Relaxed crystal structures

Ti6O7 (C2/m), relaxed in r2SCAN:
{"group": "C2/m", "cell": {"a": 9.879, "b": 5.812, "c": 5.068, "beta": 107.98}, "sites": [["Ti", "4i", 0.37, 0, 0.2245], ["Ti", "8j", 0.1199, 0.2457, 0.2465], ["O", "2a", 0, 0, 0], ["O", "4e", 0.25, 0.25, 0], ["O", "4h", 0, 0.2702, 0.5], ["O", "4i", 0.2525, 0, 0.4987]]}

Ti6O7 (P-1), relaxed in r2SCAN:
{"group": "P-1", "cell": {"a": 5.226, "b": 5.053, "c": 5.114, "alpha": 97.65, "beta": 99.17, "gamma": 100.24}, "sites": [["Ti", "2i", 0.118, 0.2468, 0.5567], ["Ti", "2i", 0.5726, 0.1534, 0.2551], ["Ti", "2i", 0.3021, 0.5727, 0.1109], ["O", "1h", 0.5, 0.5, 0.5], ["O", "2i", 0.6768, 0.8062, 0.0928], ["O", "2i", 0.0558, 0.6187, 0.7698], ["O", "2i", 0.7595, 0.083, 0.6377]]}
